Relaxed structures from a DFT study of interstitial H in a stack of orthorhombic Hf0.5Zr0.5O2 between TiN(111) electrodes

They can include metastable forms and reference structures, such as a clean host or a free molecule. Learned potentials proposed many of the starting structures, and made any amorphous part.

A periodic cell (HHf36N60O144Ti80Zr36, net moment 1.3 μB), relaxed in r2SCAN:
357
Lattice="15.1531 0 0 0 10.5307 0 -2.4378 1.1262 24.9902" pbc="T T T"
Ti 8.745 0.152 -0.002
Ti 1.094 2.758 0.044
Ti 4.08 2.846 0.024
Ti 10.155 2.768 0.013
Ti 1.092 8.032 0.044
Ti 4.093 8.114 0.013
Ti 2.658 0.168 0.081
Ti 2.64 5.42 0.083
N 7.172 1.086 1.048
N 10.21 6.298 1
N 1.107 1.011 1.144
N 10.245 1.022 1.085
N 4.145 1.081 1.125
N 13.25 1.051 1.093
N 5.637 3.722 1.075
N 8.684 3.698 1.058
N 11.72 3.668 1.061
N 14.733 3.662 1.105
N 4.138 6.345 1.121
N 7.162 6.347 1.062
N 13.227 6.297 1.071
N 2.596 8.939 1.148
N 8.683 8.942 1.066
N 11.737 8.916 1.093
N 14.747 8.936 1.126
N 5.645 8.981 1.097
N 2.596 3.671 1.158
N 1.107 6.293 1.153
Ti 10.208 4.58 2.242
Ti 8.683 7.187 2.225
Ti 2.614 1.948 2.334
Ti 8.679 1.93 2.265
Ti 11.73 1.929 2.275
Ti 14.742 1.921 2.32
Ti 5.648 1.955 2.273
Ti 13.239 4.536 2.273
Ti 1.107 4.551 2.345
Ti 4.132 4.573 2.32
Ti 7.171 4.559 2.253
Ti 2.613 7.205 2.337
Ti 5.654 7.229 2.268
Ti 11.725 7.194 2.265
Ti 14.737 7.177 2.325
Ti 1.096 9.817 2.339
Ti 4.144 9.836 2.321
Ti 7.172 9.831 2.262
Ti 10.209 9.835 2.3
Ti 13.24 9.801 2.293
N 5.657 0.198 3.515
N 8.699 0.18 3.502
N 11.726 0.169 3.531
N 7.177 2.816 3.498
N 10.21 2.806 3.507
N 13.229 2.803 3.543
N 8.699 5.444 3.485
N 11.718 5.433 3.508
N 5.653 5.456 3.51
N 7.183 8.078 3.498
N 10.212 8.061 3.505
N 13.224 8.063 3.548
N 2.613 0.171 3.572
N 14.738 0.173 3.568
N 1.096 2.802 3.578
N 4.13 2.809 3.556
N 2.614 5.433 3.576
N 14.735 5.433 3.562
N 1.095 8.068 3.579
N 4.133 8.07 3.553
Ti 7.191 1.029 4.715
Ti 8.703 3.691 4.708
Ti 7.176 6.311 4.704
Ti 10.204 6.335 4.742
Ti 8.695 8.951 4.716
Ti 1.109 1.045 4.839
Ti 4.129 1.046 4.792
Ti 13.204 1.028 4.801
Ti 10.207 1.065 4.755
Ti -0.422 3.688 4.789
Ti 2.632 3.691 4.828
Ti 5.648 3.675 4.758
Ti 11.707 3.688 4.779
Ti 1.117 6.312 4.837
Ti 4.128 6.303 4.8
Ti 13.199 6.292 4.786
Ti 11.709 8.949 4.793
Ti -0.42 8.956 4.799
Ti 2.632 8.951 4.823
Ti 5.662 8.953 4.755
N 5.7 1.943 5.937
N 8.699 1.922 5.928
N 10.204 4.54 5.933
N 7.19 4.576 5.871
N 5.67 7.206 5.933
N 8.693 7.182 5.926
N 10.192 9.811 5.936
N 7.182 9.866 5.906
N -0.436 1.922 6.007
N 2.639 1.898 6.015
N 11.717 1.955 5.967
N 4.159 4.539 5.995
N 1.102 4.567 6.006
N 13.18 4.592 6.001
N -0.441 7.188 5.996
N 2.63 7.165 6
N 11.709 7.215 5.966
N 1.091 9.829 6.007
N 4.161 9.813 5.961
N 13.171 9.858 6.009
Ti 7.227 2.865 7.013
Ti 5.731 5.427 7.006
Ti 8.684 5.395 7.041
Ti 7.198 8.118 6.989
Ti 5.649 10.737 7.024
Ti 1.095 2.819 7.146
Ti 4.215 2.791 7.147
Ti 10.214 2.763 7.114
Ti 13.252 2.868 7.102
Ti -0.463 5.425 7.117
Ti 11.633 5.5 7.089
Ti 10.209 8.04 7.112
Ti 1.082 8.081 7.146
Ti 4.197 8.093 7.113
Ti 13.239 8.13 7.095
Ti -0.49 10.689 7.131
Ti 8.694 10.686 7.051
Ti 11.617 10.774 7.108
Ti 2.655 5.378 7.178
Ti 2.674 10.622 7.172
O 5.82 9.013 8.133
O 5.847 3.684 8.191
O 7.164 6.357 8.158
O 1.215 1.113 8.35
O -0.556 3.526 8.444
O 8.711 3.625 8.433
O 1.158 6.402 8.367
O -0.58 8.779 8.443
O 4.238 0.932 8.485
O 9.926 1.029 8.492
O 9.954 6.275 8.466
O 8.705 8.826 8.459
Zr 2.68 2.271 9.548
Zr 10.468 4.485 9.569
Zr 0.743 4.73 9.582
Zr 2.62 7.555 9.573
Zr 10.463 9.766 9.568
Zr 0.717 9.991 9.578
Zr 8.097 1.857 9.725
Zr 13.121 1.726 9.825
Zr 4.93 4.435 9.84
Zr 13.101 7.028 9.827
Zr 8.106 7.114 9.775
Zr 4.835 9.659 9.786
O 6.668 0.599 10.61
O 6.648 3.177 10.721
O 11.74 3.2 10.701
O 6.66 5.844 10.698
O 6.615 8.443 10.7
O 11.714 8.469 10.71
O 11.713 0.566 10.82
O 11.71 5.832 10.81
O 1.784 0.727 11.005
O 1.383 3.278 10.98
O -0.809 5.562 11.036
O 1.772 5.988 11.036
O 1.318 8.561 11.025
O 9.179 0.508 11.084
O 9.204 3.13 11.12
O 9.178 5.778 11.074
O -0.807 10.812 11.076
O 4.012 2.912 11.157
O 9.173 8.381 11.18
O 3.953 8.165 11.252
O -1.111 2.805 11.445
O 13.997 8.052 11.486
O 4.39 10.704 11.598
O 4.397 5.426 11.652
Hf 7.741 9.751 11.933
Hf 5.539 1.805 12
Hf 10.575 1.848 12.045
Hf 12.912 4.416 12.032
Hf 7.756 4.477 11.96
Hf 5.516 7.086 12.019
Hf 10.586 7.111 12.062
Hf 12.899 9.687 12.055
Hf 0.486 1.795 12.204
Hf 2.71 4.451 12.174
Hf 0.471 7.066 12.222
Hf 2.708 9.709 12.159
O 6.899 0.672 13.236
O 11.902 0.627 13.316
O 6.467 3.304 13.256
O 11.525 3.27 13.283
O 6.903 5.938 13.266
O 11.911 5.89 13.306
O 11.515 8.536 13.295
O 6.462 8.577 13.251
O 1.436 3.172 13.473
O 1.775 5.801 13.505
O 1.431 8.436 13.495
O 1.774 11.073 13.49
O 8.862 3.998 13.743
O 9.532 1.369 13.793
O 9.535 6.627 13.797
O 8.845 9.275 13.754
O -0.602 1.285 13.922
O 4.54 1.414 13.906
O -1.249 3.979 13.864
O 3.781 3.957 13.935
O -0.602 6.547 13.939
O 4.543 6.687 13.938
O -1.257 9.249 13.884
O 3.775 9.235 13.945
Zr 7.841 2.247 14.56
Zr 12.898 2.21 14.618
Zr 10.519 4.844 14.591
Zr 5.465 4.874 14.557
Zr 7.838 7.516 14.555
Zr 12.9 7.482 14.625
Zr 5.459 10.137 14.552
Zr 10.502 10.114 14.593
Zr 2.845 2.173 14.728
Zr 2.838 7.443 14.737
Zr 0.399 4.797 14.764
Zr 0.406 10.066 14.757
O 6.872 0.848 15.846
O 6.491 3.493 15.842
O 6.483 8.756 15.842
O 11.887 0.854 15.898
O 11.53 3.483 15.873
O 6.879 6.111 15.855
O 11.889 6.116 15.885
O 11.525 8.751 15.875
O 1.774 0.863 16.012
O 1.44 3.485 16.036
O 1.772 6.131 16.024
O 1.433 8.753 16.046
O 8.885 2.824 16.338
O 8.88 8.09 16.335
O -1.218 2.81 16.408
O 4.451 5.433 16.363
O 9.509 5.435 16.375
O -1.228 8.068 16.423
O 4.45 10.703 16.36
O 9.499 10.709 16.377
O 3.834 2.813 16.456
O -0.613 5.443 16.502
O 3.831 8.082 16.462
O -0.615 10.71 16.495
Hf 5.514 1.897 17.1
Hf 10.521 1.904 17.137
Hf 7.839 4.526 17.124
Hf 5.513 7.16 17.093
Hf 10.526 7.173 17.121
Hf 7.829 9.796 17.121
Hf 2.813 4.547 17.224
Hf 12.868 4.523 17.167
Hf 2.817 9.81 17.22
Hf 12.865 9.792 17.17
Hf 0.429 1.902 17.261
Hf 0.426 7.165 17.277
O 6.511 3.239 18.4
O 11.513 3.272 18.433
O 6.841 5.883 18.424
O 11.868 5.907 18.433
O 6.495 8.509 18.413
O 11.509 8.533 18.431
O 6.838 11.15 18.434
O 1.749 5.818 18.531
O 1.757 11.093 18.518
O 11.861 11.164 18.455
O 1.443 3.194 18.594
O 1.45 8.461 18.599
O 4.45 1.353 18.787
O 4.447 6.617 18.771
O 9.483 1.391 18.882
O -1.261 3.992 18.922
O 3.837 3.964 18.925
O 8.844 4 18.918
O 9.483 6.64 18.859
O 3.836 9.236 18.93
O -1.256 9.258 18.917
O 8.842 9.271 18.884
O -0.614 1.356 19.007
O -0.611 6.621 19.03
Zr 7.842 2.231 19.738
Zr 12.872 2.246 19.719
Zr 5.464 4.872 19.665
Zr 10.487 4.902 19.683
Zr 7.845 7.482 19.698
Zr 12.864 7.522 19.719
Zr 5.452 10.153 19.68
Zr 10.472 10.151 19.706
Zr 2.887 2.169 19.774
Zr 0.38 4.818 19.81
Zr 2.908 7.431 19.773
Zr 0.392 10.087 19.784
O 1.708 0.957 21.04
O 6.439 3.552 20.996
O 11.889 6.174 21.048
O 11.422 3.548 21.052
O 4.21 5.779 21.108
O 1.722 6.223 21.052
O 6.776 6.154 21.091
O 6.431 8.79 21.057
O 11.448 8.821 21.054
O 4.192 11.043 21.123
O 6.744 11.431 21.095
O 11.906 11.449 21.088
O 1.415 3.597 21.247
O 1.405 8.863 21.244
O 8.929 8.202 21.327
O -1.256 2.979 21.405
O 3.875 3.094 21.429
O 9.414 5.621 21.372
O -1.249 8.241 21.412
O 3.865 8.343 21.435
O 9.42 10.91 21.363
O 8.853 2.929 21.469
O -0.702 5.534 21.532
O -0.697 10.793 21.488
Hf 7.896 9.798 22.12
Hf 0.291 1.943 22.177
Hf 5.34 2 22.212
Hf 7.886 4.625 22.164
Hf 2.859 4.745 22.237
Hf 0.312 7.227 22.174
Hf 5.357 7.229 22.214
Hf 2.846 9.978 22.227
Hf 10.486 2.006 22.267
Hf 12.765 4.621 22.27
Hf 10.477 7.261 22.276
Hf 12.82 9.894 22.26
O 12.191 3.031 23.617
O 11.136 5.634 23.562
O 4.591 5.685 23.606
O 12.233 8.311 23.627
O 10.974 10.946 23.623
O 4.728 11.067 23.639
O 6.345 3.054 23.661
O 1.614 5.752 23.661
O 1.623 11.032 23.652
O 7.765 11.002 23.764
O 0.207 3.05 23.856
O 0.199 8.324 23.856
H -1.337 5.599 23.953
Ti 10.776 3.914 24.92
Ti 4.723 4.014 24.919
Ti 9.298 6.514 24.909
Ti 6.19 6.582 24.919
Ti 10.836 9.199 24.933
Ti 4.678 9.283 24.919
Ti 9.328 1.209 24.987
Ti 3.206 1.301 24.983
Ti 12.325 1.286 24.966
Ti 3.218 6.598 24.963
Ti 12.337 6.569 24.979
Ti 7.789 9.218 24.986

A periodic cell (HHf36N60O144Ti80Zr36, net moment 1 μB), relaxed in r2SCAN:
357
Lattice="15.1531 0 0 0 10.5307 0 -2.4378 1.1262 24.9902" pbc="T T T"
Ti 8.747 0.151 -0.002
Ti 14.758 0.172 0.004
Ti 1.093 2.756 0.048
Ti 4.078 2.844 0.023
Ti 10.155 2.764 0.017
Ti 1.096 8.026 0.047
Ti 4.1 8.11 0.018
Ti 2.656 0.157 0.096
Ti 2.65 5.424 0.073
N 7.173 1.082 1.048
N 10.213 6.293 0.999
N 10.25 1.017 1.084
N 4.151 1.082 1.127
N 13.245 1.052 1.099
N 2.594 3.67 1.145
N 5.638 3.717 1.075
N 8.687 3.695 1.06
N 11.722 3.662 1.064
N 14.736 3.664 1.103
N 1.111 6.277 1.145
N 4.138 6.339 1.124
N 7.167 6.344 1.064
N 13.237 6.293 1.072
N 8.688 8.938 1.065
N 11.74 8.914 1.093
N 14.75 8.931 1.131
N 5.649 8.98 1.099
N 1.11 1.02 1.157
N 2.602 8.935 1.163
Ti 10.212 4.578 2.243
Ti 8.686 7.184 2.226
Ti 2.617 1.943 2.338
Ti 8.682 1.926 2.266
Ti 11.733 1.927 2.276
Ti 14.743 1.917 2.327
Ti 5.654 1.954 2.276
Ti 1.113 4.544 2.337
Ti 13.241 4.534 2.276
Ti 4.133 4.567 2.323
Ti 7.175 4.555 2.254
Ti 2.614 7.206 2.337
Ti 5.655 7.222 2.268
Ti 11.729 7.189 2.264
Ti 14.743 7.174 2.323
Ti 4.148 9.835 2.322
Ti 7.175 9.829 2.262
Ti 10.213 9.832 2.299
Ti 13.244 9.796 2.297
Ti 1.1 9.821 2.352
N 5.659 0.195 3.516
N 8.702 0.177 3.503
N 11.729 0.166 3.532
N 7.179 2.812 3.498
N 10.214 2.802 3.507
N 13.231 2.801 3.545
N 8.701 5.441 3.485
N 11.72 5.43 3.509
N 5.657 5.453 3.512
N 7.187 8.075 3.499
N 10.213 8.059 3.505
N 13.227 8.059 3.55
N 2.617 0.167 3.576
N 14.74 0.17 3.573
N 1.099 2.801 3.581
N 4.133 2.806 3.558
N 2.616 5.431 3.575
N 14.739 5.43 3.561
N 1.097 8.064 3.579
N 4.136 8.066 3.554
Ti 7.194 1.026 4.716
Ti 8.705 3.687 4.707
Ti 7.179 6.308 4.705
Ti 10.206 6.332 4.742
Ti 8.698 8.949 4.719
Ti 1.113 1.043 4.845
Ti 4.131 1.044 4.792
Ti 13.207 1.025 4.804
Ti 10.21 1.062 4.757
Ti -0.419 3.688 4.791
Ti 2.633 3.69 4.83
Ti 5.649 3.673 4.758
Ti 11.71 3.686 4.781
Ti 1.12 6.307 4.835
Ti 4.132 6.299 4.802
Ti 13.201 6.291 4.786
Ti 2.636 8.946 4.825
Ti 11.71 8.946 4.795
Ti -0.417 8.952 4.801
Ti 5.666 8.95 4.757
N 5.702 1.94 5.938
N 8.701 1.919 5.929
N 10.206 4.537 5.934
N 7.192 4.574 5.872
N 5.673 7.203 5.934
N 8.695 7.179 5.926
N 10.195 9.808 5.938
N 7.185 9.863 5.907
N -0.434 1.921 6.009
N 2.642 1.895 6.019
N 11.719 1.951 5.969
N 4.161 4.536 5.997
N 1.105 4.564 6.008
N 13.182 4.59 6.002
N -0.438 7.185 5.997
N 2.632 7.161 6.001
N 11.711 7.212 5.967
N 1.094 9.826 6.01
N 4.163 9.811 5.963
N 13.173 9.855 6.011
Ti 7.23 2.863 7.014
Ti 5.732 5.424 7.007
Ti 8.688 5.391 7.043
Ti 7.198 8.115 6.989
Ti 5.653 10.734 7.026
Ti 1.096 2.816 7.147
Ti 4.217 2.788 7.148
Ti 10.217 2.761 7.116
Ti 13.253 2.866 7.103
Ti -0.461 5.423 7.117
Ti 11.635 5.498 7.09
Ti 10.21 8.036 7.114
Ti 1.085 8.079 7.147
Ti 4.2 8.091 7.116
Ti 13.241 8.127 7.096
Ti -0.488 10.686 7.134
Ti 8.697 10.684 7.051
Ti 11.619 10.772 7.11
Ti 2.656 5.377 7.177
Ti 2.678 10.616 7.179
O 5.824 9.011 8.135
O 5.849 3.682 8.192
O 7.168 6.354 8.159
O 1.217 1.111 8.352
O -0.554 3.524 8.444
O 8.712 3.623 8.433
O 1.16 6.399 8.367
O -0.579 8.778 8.443
O 4.242 0.931 8.488
O 9.927 1.027 8.494
O 9.958 6.273 8.466
O 8.707 8.823 8.46
Zr 2.681 2.27 9.55
Zr 10.468 4.484 9.57
Zr 0.743 4.729 9.583
Zr 2.62 7.554 9.574
Zr 10.463 9.766 9.571
Zr 0.714 9.991 9.58
Zr 8.097 1.857 9.727
Zr 13.121 1.726 9.827
Zr 4.932 4.436 9.841
Zr 13.099 7.027 9.828
Zr 8.104 7.115 9.777
Zr 4.835 9.66 9.786
O 6.667 0.599 10.613
O 6.648 3.178 10.723
O 11.739 3.2 10.703
O 6.658 5.845 10.699
O 6.614 8.443 10.702
O 11.713 8.468 10.712
O 11.713 0.566 10.821
O 11.709 5.832 10.813
O 1.783 0.728 11.008
O 1.383 3.278 10.981
O -0.809 5.563 11.038
O 1.771 5.988 11.037
O 1.319 8.561 11.026
O 9.179 0.508 11.086
O 9.204 3.131 11.121
O 9.177 5.779 11.075
O -0.807 10.813 11.079
O 4.012 2.913 11.157
O 9.172 8.382 11.182
O 3.952 8.166 11.254
O -1.112 2.806 11.447
O 13.997 8.054 11.488
O 4.388 10.705 11.598
O 4.396 5.426 11.654
Hf 7.74 9.752 11.935
Hf 5.537 1.805 12.001
Hf 10.575 1.848 12.046
Hf 12.911 4.416 12.034
Hf 7.755 4.478 11.962
Hf 5.514 7.087 12.02
Hf 10.585 7.111 12.064
Hf 12.898 9.687 12.057
Hf 0.485 1.795 12.206
Hf 2.709 4.451 12.175
Hf 0.47 7.066 12.222
Hf 2.706 9.71 12.161
O 6.897 0.673 13.238
O 11.901 0.627 13.317
O 6.465 3.305 13.257
O 11.523 3.271 13.285
O 6.901 5.939 13.267
O 11.909 5.891 13.309
O 11.513 8.537 13.297
O 6.46 8.577 13.253
O 1.434 3.172 13.474
O 1.774 5.802 13.504
O 1.428 8.438 13.497
O 1.772 11.074 13.494
O 8.86 3.998 13.745
O 9.53 1.369 13.794
O 9.532 6.628 13.799
O 8.842 9.275 13.757
O -0.604 1.286 13.925
O 4.537 1.415 13.907
O -1.252 3.979 13.867
O 3.778 3.957 13.938
O -0.605 6.548 13.939
O 4.541 6.688 13.94
O -1.26 9.25 13.887
O 3.773 9.235 13.945
Zr 7.84 2.248 14.561
Zr 12.896 2.211 14.62
Zr 10.516 4.845 14.592
Zr 5.463 4.875 14.557
Zr 7.835 7.516 14.558
Zr 12.898 7.483 14.627
Zr 5.455 10.138 14.554
Zr 10.5 10.114 14.595
Zr 2.841 2.172 14.731
Zr 2.837 7.445 14.738
Zr 0.398 4.797 14.764
Zr 0.403 10.068 14.76
O 6.869 0.849 15.848
O 6.489 3.494 15.843
O 6.48 8.757 15.843
O 11.883 0.854 15.897
O 11.527 3.484 15.875
O 6.876 6.112 15.857
O 11.886 6.117 15.889
O 11.522 8.752 15.878
O 1.769 0.865 16.018
O 1.436 3.485 16.038
O 1.771 6.131 16.022
O 1.43 8.755 16.049
O 8.881 2.826 16.339
O 8.876 8.09 16.339
O -1.223 2.808 16.412
O 4.449 5.434 16.364
O 9.506 5.436 16.377
O -1.23 8.071 16.424
O 4.445 10.704 16.361
O 9.496 10.711 16.379
O 3.832 2.814 16.457
O -0.615 5.444 16.5
O 3.826 8.084 16.464
O -0.62 10.711 16.5
Hf 5.513 1.898 17.099
Hf 10.52 1.906 17.137
Hf 7.836 4.527 17.126
Hf 5.507 7.162 17.096
Hf 10.521 7.173 17.126
Hf 7.825 9.797 17.121
Hf 2.812 4.546 17.221
Hf 12.866 4.525 17.168
Hf 2.81 9.813 17.227
Hf 12.861 9.793 17.172
Hf 0.423 1.899 17.269
Hf 0.426 7.17 17.272
O 6.506 3.24 18.4
O 11.508 3.275 18.435
O 6.836 5.884 18.425
O 11.865 5.906 18.441
O 6.491 8.511 18.414
O 11.506 8.533 18.433
O 6.834 11.151 18.436
O 1.751 5.823 18.527
O 1.746 11.089 18.526
O 11.856 11.168 18.45
O 1.443 3.195 18.594
O 1.443 8.462 18.603
O 4.446 1.35 18.784
O 4.441 6.621 18.775
O 9.478 1.394 18.883
O -1.26 3.991 18.916
O 3.834 3.965 18.924
O 8.84 4.001 18.922
O 9.479 6.64 18.863
O 3.831 9.237 18.935
O -1.266 9.264 18.926
O 8.837 9.272 18.885
O -0.616 1.357 19.026
O -0.616 6.624 19.017
Zr 7.836 2.234 19.739
Zr 12.866 2.255 19.724
Zr 5.459 4.876 19.665
Zr 10.485 4.898 19.693
Zr 7.84 7.482 19.698
Zr 12.863 7.518 19.718
Zr 5.449 10.152 19.683
Zr 10.466 10.159 19.699
Zr 2.89 2.167 19.769
Zr 0.383 4.824 19.791
Zr 2.897 7.435 19.781
Zr 0.38 10.084 19.809
O 1.71 0.96 21.039
O 6.433 3.552 20.996
O 11.417 3.548 21.06
O 4.206 5.784 21.108
O 1.711 6.223 21.057
O 6.772 6.154 21.092
O 11.881 6.181 21.061
O 6.428 8.791 21.059
O 11.444 8.826 21.052
O 4.188 11.043 21.124
O 6.741 11.432 21.097
O 11.906 11.448 21.076
O 1.41 3.601 21.241
O 8.924 8.204 21.324
O 1.401 8.862 21.251
O -1.259 2.981 21.412
O 3.869 3.095 21.427
O 9.404 5.619 21.375
O -1.256 8.247 21.408
O 3.864 8.344 21.439
O 9.425 10.912 21.368
O 8.849 2.927 21.474
O -0.716 5.529 21.489
O -0.696 10.802 21.538
Hf 7.895 9.803 22.119
Hf 0.315 1.979 22.16
Hf 5.332 2 22.214
Hf 7.876 4.619 22.169
Hf 2.861 4.752 22.238
Hf 0.276 7.197 22.19
Hf 5.357 7.232 22.215
Hf 2.838 9.974 22.228
Hf 10.492 2.014 22.265
Hf 12.791 4.647 22.281
Hf 10.458 7.253 22.277
Hf 12.777 9.876 22.258
O 12.212 3.036 23.625
O 11.089 5.648 23.585
O 4.592 5.68 23.605
O 12.224 8.311 23.626
O 11.033 10.924 23.599
O 4.732 11.063 23.64
O 6.349 3.053 23.659
O 1.626 5.749 23.666
O 1.613 11.03 23.653
O 7.768 11.002 23.764
O 0.187 3.041 23.856
O 0.221 8.326 23.86
H -1.363 10.869 23.961
Ti 10.781 3.92 24.918
Ti 4.727 4.009 24.92
Ti 9.311 6.504 24.914
Ti 6.194 6.578 24.918
Ti 10.835 9.189 24.938
Ti 4.68 9.281 24.918
Ti 9.333 1.207 24.985
Ti 3.205 1.298 24.981
Ti 3.224 6.594 24.966
Ti 12.346 6.56 24.955
Ti 7.796 9.212 24.984
